Relaxed structures from a DFT study of a Si dangling bond (backed by three C) near the interface of nitrided SiO2 on the polar faces of 4H-SiC

They can include metastable forms and reference structures, such as a clean host or a free molecule. Learned potentials proposed many of the starting structures, and made any amorphous part.

A reaction's end (C83H3N13O62Si122), relaxed in r2SCAN:
283
Lattice="11.0972 0 0 -0.4268 11.089 0 -0.4669 -0.38 26.8402" pbc="T T T"
C 7.987 0.703 0.546
C 2.028 2.06 0.713
C 3.288 7.289 0.693
C 0.21 7.949 0.684
C 10.13 2.94 0.795
C 6.343 6.517 0.754
N 5.007 1.379 0.923
C 1.217 5.059 0.862
N 8.376 8.788 0.885
N 5.407 9.568 0.865
N 2.452 10.252 0.94
N 10.545 10.972 0.896
N 7.096 3.609 0.97
N 4.195 4.286 0.971
N 9.252 5.825 1.004
Si 9.731 1.137 1.308
Si 5.029 7.854 1.278
Si 1.996 8.553 1.33
Si 10.048 9.29 1.293
Si 7.105 10.009 1.253
Si 1.578 0.326 1.359
Si 6.682 1.904 1.351
Si 3.759 2.59 1.36
Si 0.765 3.333 1.423
Si 8.778 4.137 1.429
Si 5.844 4.778 1.434
Si 2.946 5.516 1.425
Si 8.051 7.078 1.402
Si 4.141 10.76 1.36
Si -0.156 6.251 1.464
C 1.58 0.38 3.248
C 9.686 1.136 3.212
C 6.712 1.859 3.241
C 4.996 7.775 3.196
C 1.995 8.499 3.227
C 10.128 9.241 3.207
C 7.131 10.031 3.183
C 4.144 10.735 3.248
C 3.715 2.593 3.257
C 0.748 3.336 3.29
C 8.833 4.09 3.296
C 5.858 4.83 3.3
C 2.885 5.565 3.292
C -0.117 6.289 3.315
C 7.982 7.059 3.276
Si 8.84 10.489 3.843
Si 6.279 0.142 3.876
Si 3.289 0.872 3.889
Si 0.302 1.607 3.883
Si 8.409 2.355 3.887
Si 5.428 3.091 3.897
Si 2.455 3.83 3.91
Si 10.549 4.563 3.92
Si 7.559 5.33 3.919
Si 4.585 6.065 3.902
Si 1.593 6.788 3.905
Si 9.693 7.54 3.902
Si 6.702 8.3 3.857
Si 3.713 9.008 3.861
Si 0.724 9.741 3.87
C 6.279 0.141 5.778
C 3.293 0.876 5.784
C 0.303 1.61 5.775
C 8.414 2.353 5.781
C 5.434 3.096 5.786
C 2.45 3.836 5.794
C 10.551 4.571 5.8
C 7.56 5.327 5.8
C 4.583 6.066 5.79
C 1.59 6.793 5.795
C 9.692 7.54 5.789
C 6.698 8.285 5.766
C 3.714 9.007 5.77
C 0.729 9.74 5.769
C 8.839 10.483 5.75
Si 1.584 0.373 6.395
Si 9.693 1.113 6.391
Si 6.709 1.863 6.413
Si 3.73 2.603 6.409
Si 0.738 3.338 6.405
Si 8.835 4.086 6.404
Si 5.855 4.826 6.417
Si 2.878 5.565 6.41
Si -0.125 6.307 6.407
Si 7.983 7.053 6.413
Si 4.998 7.787 6.412
Si 2.01 8.517 6.415
Si 10.12 9.261 6.407
Si 7.133 10.002 6.4
Si 4.144 10.733 6.407
C 1.587 0.37 8.277
C 9.693 1.109 8.27
C 6.709 1.867 8.305
C 3.736 2.608 8.289
C 0.739 3.341 8.287
C 8.829 4.093 8.277
C 5.851 4.825 8.307
C 2.88 5.565 8.29
C -0.129 6.313 8.284
C 7.987 7.049 8.306
C 4.997 7.783 8.307
C 2.007 8.518 8.314
C 10.122 9.265 8.302
C 7.132 10 8.295
C 4.142 10.733 8.306
Si -0.114 -0.1 8.932
Si 7.99 0.634 8.933
Si 5.001 1.372 8.939
Si 2.037 2.084 8.888
Si 10.095 2.842 8.866
Si 7.134 3.597 8.937
Si 4.148 4.331 8.945
Si 1.166 5.099 8.888
Si 9.272 5.808 8.932
Si 6.281 6.548 8.935
Si 3.286 7.284 8.942
Si 0.294 8.027 8.948
Si 8.416 8.777 8.938
Si 5.427 9.506 8.935
Si 2.433 10.241 8.95
C 10.088 2.842 10.715
C -0.106 -0.091 10.839
C 7.991 0.639 10.828
C 4.995 1.371 10.837
C 2.047 2.075 10.751
C 7.139 3.604 10.835
C 1.168 5.112 10.752
C 9.276 5.806 10.831
C 6.292 6.545 10.834
C 3.292 7.281 10.847
C 8.42 8.785 10.83
C 5.427 9.505 10.838
C 4.152 4.332 10.859
C 0.284 8.023 10.86
C 2.428 10.239 10.865
Si 0.732 3.339 11.156
Si 9.709 1.15 11.438
Si 6.705 1.876 11.447
Si 8.868 4.072 11.442
Si 5.035 7.777 11.426
Si 1.59 0.402 11.505
Si 3.707 2.604 11.469
Si 5.867 4.827 11.49
Si 2.847 5.537 11.486
Si -0.119 6.282 11.491
Si 8 7.061 11.455
Si 1.984 8.51 11.487
Si 10.119 9.287 11.478
Si 7.134 10.001 11.474
Si 4.143 10.734 11.467
H 3.871 7.335 12.848
C 0.728 3.329 12.88
C 9.724 1.176 13.336
C 6.685 1.885 13.318
C 7.996 7.065 13.301
C 7.112 10.005 13.344
C 3.688 2.618 13.381
C 8.899 4.054 13.361
C 5.906 4.832 13.414
C 2.817 5.492 13.449
C -0.127 6.257 13.449
C 4.788 7.669 13.382
C 1.952 8.507 13.386
C 10.104 9.318 13.386
C 4.141 10.727 13.362
C 1.59 0.423 13.499
Si 0.35 1.841 13.904
Si 8.407 2.363 13.934
Si 2.201 3.731 13.9
Si -0.379 4.386 13.907
Si 7.669 5.347 13.935
Si 8.796 10.559 13.942
Si 6.27 0.153 13.958
Si 3.331 0.9 14.018
Si 5.429 3.121 14.006
Si 9.667 7.585 13.953
Si 3.647 9.045 13.98
Si 4.545 5.905 14.121
Si 1.559 6.741 14.102
Si 0.695 9.756 14.079
Si 6.767 8.28 14.263
C 0.726 3.299 15.203
O 3.639 0.971 15.643
O 8.392 2.191 15.575
O 7.963 5.434 15.552
O 3.459 8.998 15.594
O 8.567 10.745 15.585
N 6.307 0.409 15.702
O 4.529 5.655 15.748
N 9.49 7.782 15.67
N 5.382 3.094 15.771
N 0.708 9.447 15.831
N 1.631 6.819 15.878
Si 7.929 0.752 16.204
Si 5.062 1.454 16.309
H 0.709 3.273 16.292
Si 2.105 8.467 16.32
Si 8.982 6.322 16.437
O 10.364 5.456 16.702
Si 10.447 8.788 16.707
Si 5.024 4.473 16.77
Si 0.607 6.273 17.19
O 6.141 5.155 17.735
O 0.016 7.7 17.732
O 7.922 0.864 17.785
O 8.239 6.762 17.773
O 2.564 8.452 17.846
O 9.723 9.688 17.843
O 4.905 1.499 17.927
O 3.925 3.916 17.863
Si 6.885 6.344 18.536
O 1.161 5.671 18.613
O 5.964 7.666 18.702
O 0.299 0.626 18.817
Si 4.002 2.571 18.777
O 2.515 1.986 18.993
Si 10.006 10.468 19.227
Si 7.624 0.386 19.291
O 6.04 10.332 19.342
Si 2.47 8.858 19.391
O 2.096 10.429 19.44
Si 1.72 0.738 19.594
O 9.014 -0.215 19.816
Si 5.544 8.827 19.752
O 7.438 5.808 19.951
Si 0.684 6.376 20.037
O 3.955 8.759 20.005
O 7.403 1.739 20.146
O 10.144 6.215 20.127
O 1.432 7.836 20.117
O 4.637 2.792 20.236
O -0.381 9.798 20.563
Si 8.808 5.518 20.762
O 8.932 3.889 20.875
O 1.377 0.875 21.186
O 6.227 8.433 21.157
Si 7.923 2.705 21.351
O 1.196 5.64 21.393
Si 5.137 2.607 21.757
Si 0.197 10.663 21.836
O 6.555 3.378 21.925
O 5.445 1.063 22.164
O 8.578 6.137 22.229
O 7.577 10.424 22.164
O 8.662 1.826 22.499
Si 6.598 9.197 22.515
O 10.513 0.007 22.792
O 3.989 3.111 22.762
O 1.265 9.902 22.791
Si 8.962 0.316 23.006
Si 1.296 5.774 22.997
O 5.301 9.797 23.264
O 2.35 6.916 23.44
Si 5.277 0.229 23.542
Si 7.731 6.608 23.498
O 7.339 8.162 23.465
O 1.834 4.367 23.552
O 6.397 5.704 23.665
O -0.096 6.123 23.731
O 3.714 0.224 23.87
Si 3.187 3.657 24.043
Si 2.032 10.354 24.154
O 8.611 0.002 24.574
O 4.59 7.316 24.694
O 6.132 0.863 24.785
O 4.2 4.678 24.783
Si 5.297 5.86 24.828
O 8.636 6.529 24.815
Si 2.992 7.521 24.786
O 2.569 9.055 24.927
O 1.501 0.127 25.121
O 2.65 2.529 25.071
Si 10.128 6.047 25.093
O -0.055 2.154 25.204
O 8.268 2.363 25.345
Si 7.596 0.863 25.515
O 9.984 4.464 25.457
Si 1.422 1.648 25.677
Si 9.733 2.907 25.816
O 2.527 6.699 26.116
O -0.285 7.143 26.115
O 6.134 5.863 26.205
H 0.795 4.685 26.612

A reaction's end (C83H3N13O62Si122), relaxed in r2SCAN:
283
Lattice="11.0972 0 0 -0.4268 11.089 0 -0.4669 -0.38 26.8402" pbc="T T T"
C 7.985 0.702 0.545
C 2.026 2.059 0.714
C 3.286 7.288 0.694
C 0.208 7.948 0.685
C 10.129 2.94 0.796
C 6.34 6.515 0.754
N 5.004 1.377 0.923
C 1.215 5.058 0.863
N 8.374 8.786 0.886
N 5.405 9.566 0.866
N 2.449 10.25 0.941
N 10.543 10.971 0.897
N 7.094 3.607 0.971
N 4.193 4.284 0.972
N 9.25 5.824 1.005
Si 9.728 1.135 1.308
Si 5.027 7.853 1.279
Si 1.993 8.551 1.331
Si 10.046 9.289 1.294
Si 7.103 10.007 1.253
Si 1.576 0.324 1.36
Si 6.68 1.902 1.351
Si 3.757 2.588 1.362
Si 0.763 3.332 1.425
Si 8.776 4.135 1.43
Si 5.841 4.776 1.435
Si 2.944 5.514 1.426
Si 8.048 7.076 1.403
Si 4.138 10.758 1.361
Si -0.159 6.25 1.465
C 1.577 0.378 3.249
C 9.683 1.133 3.212
C 6.709 1.856 3.242
C 4.993 7.772 3.196
C 1.992 8.497 3.228
C 10.125 9.239 3.209
C 7.128 10.028 3.184
C 4.141 10.733 3.248
C 3.712 2.591 3.258
C 0.745 3.333 3.292
C 8.83 4.087 3.297
C 5.855 4.827 3.301
C 2.882 5.563 3.293
C -0.12 6.287 3.316
C 7.979 7.056 3.277
Si 8.837 10.486 3.844
Si 6.276 0.14 3.877
Si 3.287 0.869 3.891
Si 0.299 1.604 3.884
Si 8.406 2.352 3.887
Si 5.426 3.089 3.898
Si 2.453 3.828 3.912
Si 10.547 4.56 3.92
Si 7.556 5.328 3.92
Si 4.583 6.062 3.903
Si 1.591 6.786 3.905
Si 9.689 7.538 3.903
Si 6.699 8.297 3.858
Si 3.71 9.006 3.862
Si 0.721 9.738 3.872
C 6.275 0.137 5.779
C 3.29 0.872 5.786
C 0.3 1.606 5.776
C 8.411 2.349 5.781
C 5.431 3.092 5.787
C 2.447 3.833 5.796
C 10.548 4.568 5.8
C 7.557 5.323 5.801
C 4.58 6.063 5.791
C 1.589 6.79 5.795
C 9.688 7.536 5.79
C 6.694 8.282 5.767
C 3.711 9.004 5.77
C 0.727 9.736 5.771
C 8.835 10.479 5.752
Si 1.581 0.37 6.397
Si 9.689 1.108 6.392
Si 6.706 1.858 6.414
Si 3.727 2.599 6.41
Si 0.735 3.334 6.406
Si 8.833 4.081 6.401
Si 5.851 4.823 6.418
Si 2.876 5.562 6.413
Si -0.126 6.303 6.405
Si 7.978 7.05 6.414
Si 4.993 7.784 6.414
Si 2.008 8.513 6.418
Si 10.117 9.258 6.407
Si 7.127 9.998 6.402
Si 4.141 10.728 6.41
C 1.584 0.365 8.279
C 9.689 1.103 8.273
C 6.706 1.862 8.305
C 3.732 2.603 8.29
C 0.736 3.336 8.288
C 8.827 4.084 8.274
C 5.847 4.821 8.308
C 2.879 5.562 8.293
C -0.129 6.309 8.281
C 7.98 7.045 8.31
C 4.991 7.779 8.306
C 2.006 8.512 8.318
C 10.119 9.261 8.303
C 7.125 9.996 8.297
C 4.139 10.727 8.309
Si -0.116 -0.105 8.934
Si 7.985 0.629 8.937
Si 4.997 1.366 8.939
Si 2.034 2.079 8.889
Si 10.093 2.836 8.867
Si 7.13 3.592 8.934
Si 4.144 4.327 8.948
Si 1.165 5.094 8.888
Si 9.273 5.799 8.917
Si 6.266 6.547 8.937
Si 0.293 8.023 8.947
Si 8.411 8.778 8.933
Si 5.42 9.496 8.948
Si 3.287 7.28 8.957
Si 2.43 10.236 8.953
C 10.086 2.834 10.719
C -0.109 -0.098 10.842
C 7.986 0.631 10.833
C 4.991 1.367 10.835
C 2.043 2.071 10.752
C 7.135 3.597 10.832
C 1.168 5.105 10.752
C 9.271 5.802 10.813
C 6.262 6.548 10.837
C 8.412 8.792 10.831
C 5.412 9.487 10.848
C 4.148 4.33 10.86
C 3.281 7.273 10.863
C 0.281 8.021 10.859
C 2.423 10.231 10.867
Si 0.731 3.335 11.16
Si 9.706 1.14 11.442
Si 6.699 1.87 11.446
Si 8.861 4.057 11.436
Si 7.965 7.071 11.377
Si 1.59 0.396 11.505
Si 3.705 2.601 11.466
Si 5.865 4.823 11.485
Si 2.849 5.545 11.495
Si -0.109 6.281 11.48
Si 4.987 7.764 11.518
Si 1.988 8.497 11.491
Si 10.12 9.282 11.482
Si 7.109 9.996 11.482
Si 4.141 10.728 11.467
H 8.905 6.24 12.836
C 0.732 3.331 12.886
C 8.142 6.932 13.249
C 9.729 1.161 13.342
C 6.683 1.883 13.316
C 3.687 2.61 13.377
C 8.896 4.034 13.373
C 5.895 4.831 13.409
C 2.833 5.501 13.433
C 4.973 7.726 13.421
C 1.968 8.489 13.378
C 10.12 9.324 13.396
C 7.109 9.994 13.355
C 4.138 10.714 13.357
C 1.596 0.421 13.499
C -0.106 6.258 13.458
Si 0.358 1.837 13.908
Si 8.41 2.341 13.933
Si 2.215 3.737 13.898
Si -0.37 4.38 13.923
Si 3.687 8.983 13.93
Si 6.261 0.154 13.951
Si 3.338 0.888 14.014
Si 5.416 3.122 14
Si 7.629 5.273 13.986
Si 9.734 7.62 14.008
Si 8.792 10.549 13.959
Si 4.551 5.979 14.07
Si 1.587 6.733 14.092
Si 0.728 9.754 14.083
Si 6.627 8.311 14.31
C 0.739 3.298 15.208
O 3.641 0.972 15.641
O 8.389 2.186 15.574
O 7.965 5.435 15.576
O 3.489 8.955 15.556
O 8.567 10.742 15.598
N 6.303 0.41 15.699
O 4.536 5.677 15.708
N 9.525 7.789 15.7
N 5.377 3.105 15.762
N 0.745 9.442 15.834
N 1.641 6.806 15.873
Si 7.925 0.748 16.207
Si 5.061 1.464 16.305
H 0.726 3.272 16.297
Si 2.145 8.449 16.306
Si 8.987 6.336 16.456
Si 5.009 4.5 16.743
O 10.362 5.462 16.719
Si -0.607 8.796 16.726
Si 0.62 6.269 17.191
O 6.125 5.178 17.718
O 0.048 7.7 17.744
O 7.916 0.868 17.786
O 3.916 3.934 17.843
O 8.227 6.787 17.776
O 2.607 8.433 17.834
O 4.907 1.518 17.922
O 9.769 9.706 17.851
Si 6.871 6.357 18.532
O 1.168 5.663 18.615
O 5.947 7.677 18.708
Si 4 2.593 18.764
O 0.277 0.67 18.853
O 2.518 1.996 18.983
Si 10.01 10.485 19.241
Si 7.619 0.389 19.291
O 6.026 10.345 19.342
Si 2.47 8.861 19.371
O 2.068 10.427 19.379
Si 1.723 0.748 19.587
O 9.001 -0.235 19.811
Si 5.534 8.841 19.757
O 7.433 5.809 19.94
Si 0.685 6.381 20.031
O 3.945 8.788 20.017
O 7.409 1.742 20.148
O 10.143 6.219 20.119
O 1.433 7.842 20.103
O 4.634 2.813 20.226
O -0.377 9.814 20.574
Si 8.804 5.526 20.754
O 8.928 3.898 20.875
O 1.425 0.865 21.191
O 6.229 8.446 21.156
Si 7.92 2.714 21.352
O 1.194 5.652 21.392
Si 5.13 2.618 21.748
Si 0.212 10.674 21.843
O 6.549 3.386 21.92
O 5.437 1.073 22.156
O 8.572 6.151 22.218
O 7.593 10.427 22.169
O 8.655 1.837 22.504
Si 6.604 9.206 22.515
O 10.527 0.044 22.787
O 3.982 3.119 22.754
O 1.263 9.899 22.805
Si 8.97 0.329 23.009
Si 1.294 5.783 22.996
O 5.306 9.81 23.258
O 2.347 6.924 23.443
Si 5.277 0.239 23.535
Si 7.728 6.612 23.494
O 7.335 8.166 23.467
O 1.831 4.375 23.551
O 6.396 5.705 23.663
O -0.099 6.129 23.73
O 3.716 0.228 23.87
Si 3.183 3.662 24.039
Si 2.037 10.356 24.161
O 8.62 0.012 24.576
O 4.59 7.317 24.695
O 6.136 0.872 24.777
O 4.2 4.679 24.781
Si 5.297 5.86 24.827
O 8.634 6.528 24.81
Si 2.993 7.523 24.789
O 2.578 9.059 24.936
O 1.504 0.129 25.127
O 2.646 2.533 25.068
Si 10.126 6.05 25.092
O -0.056 2.155 25.205
O 8.267 2.37 25.348
Si 7.597 0.868 25.513
O 9.985 4.467 25.458
Si 1.422 1.651 25.679
Si 9.733 2.91 25.818
O 2.526 6.699 26.117
O -0.288 7.145 26.116
O 6.133 5.861 26.205
H 0.793 4.684 26.613

A reaction's end (C83H3N13O62Si122), relaxed in HSE06:
283
Lattice="11.0972 0 0 -0.4268 11.089 0 -0.4669 -0.38 26.8402" pbc="T T T"
C 7.993 0.701 0.562
C 2.034 2.061 0.729
C 3.291 7.292 0.703
C 0.208 7.945 0.692
C 10.133 2.939 0.818
C 6.34 6.518 0.763
N 5.011 1.378 0.947
C 1.218 5.059 0.882
N 8.377 8.787 0.908
N 5.409 9.567 0.89
N 10.548 10.97 0.918
N 7.099 3.608 0.992
N 4.198 4.285 0.994
N 9.251 5.824 1.028
N 2.454 10.25 0.961
Si 9.734 1.134 1.327
Si 5.029 7.855 1.302
Si 1.995 8.55 1.345
Si 10.05 9.288 1.312
Si 7.107 10.008 1.274
Si 1.581 0.324 1.376
Si 6.686 1.903 1.369
Si 3.764 2.59 1.381
Si 0.769 3.332 1.441
Si 2.95 5.517 1.441
Si 8.05 7.077 1.419
Si 4.143 10.759 1.383
Si 8.779 4.136 1.45
Si 5.846 4.778 1.453
Si -0.158 6.25 1.482
C 9.687 1.134 3.227
C 4.996 7.775 3.212
C 1.995 8.498 3.24
C 10.13 9.239 3.221
C 7.133 10.031 3.199
C 1.582 0.38 3.262
C 6.714 1.857 3.256
C 3.717 2.592 3.273
C 0.75 3.335 3.305
C 8.835 4.089 3.314
C 5.86 4.83 3.316
C 2.886 5.566 3.307
C -0.117 6.289 3.331
C 7.981 7.058 3.291
C 4.146 10.735 3.265
Si 6.28 0.142 3.889
Si 3.29 0.871 3.902
Si 0.304 1.606 3.895
Si 8.411 2.354 3.9
Si 5.431 3.091 3.909
Si 2.458 3.83 3.922
Si 10.551 4.562 3.932
Si 7.56 5.33 3.932
Si 4.587 6.065 3.915
Si 1.594 6.788 3.917
Si 9.693 7.54 3.914
Si 6.702 8.3 3.87
Si 3.713 9.007 3.874
Si 0.725 9.74 3.881
Si 8.842 10.488 3.855
C 6.279 0.14 5.787
C 3.293 0.876 5.793
C 0.304 1.609 5.784
C 8.415 2.352 5.79
C 5.436 3.095 5.795
C 2.451 3.836 5.803
C 10.552 4.571 5.809
C 7.561 5.327 5.809
C 4.584 6.065 5.8
C 1.591 6.793 5.804
C 9.692 7.54 5.797
C 6.699 8.285 5.775
C 3.714 9.006 5.779
C 0.73 9.739 5.776
C 8.84 10.481 5.758
Si 1.585 0.372 6.4
Si 9.693 1.111 6.395
Si 6.71 1.862 6.42
Si 3.731 2.602 6.414
Si 0.739 3.337 6.411
Si 8.836 4.086 6.409
Si 5.856 4.825 6.423
Si 2.879 5.564 6.415
Si -0.125 6.306 6.411
Si 7.983 7.053 6.419
Si 4.999 7.787 6.418
Si 2.01 8.517 6.421
Si 10.121 9.26 6.412
Si 7.133 10.001 6.406
Si 4.144 10.732 6.413
C 1.588 0.368 8.279
C 9.693 1.107 8.272
C 6.709 1.866 8.308
C 3.737 2.607 8.291
C 0.74 3.34 8.291
C 8.829 4.092 8.279
C 5.851 4.824 8.31
C 2.881 5.564 8.291
C -0.129 6.313 8.286
C 7.987 7.049 8.309
C 4.997 7.782 8.31
C 2.007 8.517 8.317
C 10.123 9.264 8.304
C 7.133 9.999 8.297
C 4.143 10.732 8.309
Si -0.113 -0.101 8.932
Si 7.99 0.633 8.933
Si 5.001 1.37 8.939
Si 2.038 2.082 8.885
Si 10.095 2.841 8.862
Si 7.134 3.596 8.937
Si 4.148 4.33 8.946
Si 1.166 5.1 8.886
Si 9.272 5.808 8.931
Si 6.281 6.547 8.935
Si 3.286 7.283 8.943
Si 0.294 8.026 8.948
Si 8.416 8.776 8.937
Si 5.428 9.505 8.936
Si 2.433 10.24 8.951
C 2.049 2.072 10.745
C 10.086 2.84 10.708
C 1.169 5.113 10.746
C -0.106 -0.091 10.835
C 7.991 0.638 10.825
C 4.995 1.37 10.833
C 7.139 3.603 10.831
C 9.276 5.805 10.827
C 6.292 6.544 10.831
C 3.291 7.279 10.843
C 8.42 8.785 10.825
C 5.427 9.503 10.836
C 4.152 4.331 10.856
C 0.283 8.022 10.856
C 2.427 10.237 10.862
Si 0.732 3.338 11.137
Si 9.709 1.149 11.43
Si 6.705 1.875 11.439
Si 8.869 4.07 11.434
Si 8 7.061 11.445
Si 5.032 7.773 11.426
Si 1.59 0.402 11.501
Si 3.707 2.603 11.462
Si 5.867 4.826 11.483
Si 2.846 5.536 11.481
Si -0.119 6.28 11.485
Si 1.984 8.508 11.479
Si 10.119 9.286 11.47
Si 7.133 10 11.466
Si 4.143 10.732 11.46
C 0.727 3.328 12.86
H 3.836 7.33 12.858
C 9.725 1.176 13.326
C 6.684 1.885 13.308
C 8.901 4.053 13.35
C 7.996 7.067 13.29
C 7.111 10.003 13.334
C 3.687 2.619 13.371
C 5.908 4.831 13.405
C 2.815 5.487 13.44
C -0.128 6.255 13.438
C 4.771 7.659 13.362
C 1.95 8.504 13.376
C 10.103 9.319 13.376
C 4.14 10.726 13.352
C 1.589 0.423 13.488
Si 6.269 0.155 13.945
Si 0.35 1.842 13.884
Si 8.406 2.362 13.92
Si 2.196 3.729 13.881
Si -0.379 4.383 13.889
Si 7.672 5.348 13.921
Si 9.669 7.585 13.94
Si 8.794 10.561 13.93
Si 3.332 0.9 14.003
Si 5.427 3.12 13.995
Si 3.646 9.041 13.967
Si 4.545 5.901 14.108
Si 1.556 6.737 14.091
Si 0.695 9.754 14.064
Si 6.781 8.284 14.258
C 0.724 3.297 15.174
O 7.968 5.441 15.534
O 3.64 0.973 15.625
O 8.39 2.191 15.558
O 3.456 8.987 15.578
O 8.559 10.746 15.569
N 6.304 0.414 15.685
O 4.529 5.647 15.734
N 9.488 7.787 15.657
N 5.378 3.096 15.759
N 0.71 9.441 15.81
N 1.625 6.813 15.864
Si 7.925 0.755 16.184
Si 5.059 1.458 16.291
H 0.706 3.269 16.262
Si 2.1 8.459 16.298
Si 8.983 6.327 16.423
O 10.361 5.459 16.686
Si 10.454 8.788 16.69
Si 5.025 4.472 16.76
Si 0.601 6.273 17.178
O 6.139 5.161 17.721
O 0.013 7.698 17.713
O 7.917 0.865 17.764
O 8.231 6.765 17.753
O 2.554 8.448 17.824
O 9.759 9.7 17.829
O 4.9 1.499 17.906
O 3.937 3.915 17.862
Si 6.885 6.346 18.525
O 1.149 5.672 18.604
O 5.963 7.663 18.703
O 0.279 0.653 18.826
Si 3.999 2.563 18.764
O 2.51 1.981 18.962
Si 10.007 10.476 19.219
Si 7.618 0.375 19.263
O 6.028 10.33 19.309
Si 2.457 8.86 19.364
O 2.07 10.426 19.407
Si 1.713 0.743 19.577
Si 5.532 8.833 19.735
O 8.996 -0.248 19.783
O 7.446 5.811 19.936
Si 0.679 6.378 20.029
O 3.942 8.768 19.975
O 7.405 1.718 20.131
O 10.143 6.204 20.128
O 1.421 7.84 20.093
O 4.616 2.756 20.233
O -0.383 9.828 20.566
O 8.923 3.873 20.844
Si 8.807 5.501 20.751
O 6.203 8.463 21.148
O 1.398 0.885 21.172
Si 7.914 2.695 21.328
O 1.192 5.664 21.395
Si 5.131 2.597 21.75
Si 0.202 10.692 21.833
O 6.545 3.375 21.887
O 5.452 1.065 22.184
O 8.574 6.091 22.228
O 7.612 10.408 22.164
O 8.638 1.827 22.491
Si 6.613 9.199 22.506
O 10.523 0.057 22.782
O 3.997 3.11 22.762
O 1.261 9.933 22.797
Si 8.966 0.326 23.004
Si 1.295 5.774 22.998
O 5.339 9.809 23.282
O 7.35 8.139 23.427
O 1.844 4.363 23.525
Si 7.737 6.589 23.492
O 2.34 6.913 23.458
Si 5.294 0.231 23.56
O 6.403 5.695 23.688
O -0.088 6.106 23.753
O 3.733 0.21 23.886
Si 3.191 3.659 24.036
Si 2.035 10.362 24.16
O 8.615 0.013 24.57
O 4.583 7.315 24.682
O 6.143 0.866 24.805
O 4.197 4.683 24.779
Si 5.292 5.864 24.836
O 8.646 6.532 24.807
Si 2.989 7.523 24.795
O 2.553 9.052 24.924
O 1.516 0.141 25.132
O 2.649 2.542 25.073
Si 10.13 6.046 25.109
O -0.045 2.167 25.23
O 8.281 2.36 25.366
Si 7.607 0.863 25.527
O 9.98 4.469 25.488
Si 1.432 1.659 25.692
Si 9.74 2.91 25.841
O 2.547 6.718 26.14
O -0.294 7.138 26.14
O 6.105 5.877 26.224
H 0.791 4.685 26.633
